Relaxed structures: SnCu3O4

In SnCu3O4, every Sn atom was replaced by Ge or Pb. Each began in the structure of SnCu3O4, and the atoms and the lattice relaxed within its symmetry.

GeCu3O4 (Pc), held on the lattice of SnCu3O4, spin-polarized, relaxed in PBEsol (VASP):
{"group": "Pc", "cell": {"a": 5.494, "b": 6.345, "c": 5.907, "beta": 109.71}, "sites": [["Cu", "2a", 0.5002, 0.0892, 0.9869], ["Cu", "2a", 0.5537, 0.3338, 0.5329], ["Cu", "2a", 0.9452, 0.0908, 0.5721], ["Ge", "2a", 0.995, 0.3895, 0.9789], ["O", "2a", 0.1134, 0.1396, 0.9193], ["O", "2a", 0.1255, 0.4264, 0.3068], ["O", "2a", 0.6154, 0.1302, 0.3262], ["O", "2a", 0.651, 0.3903, 0.8785]]}
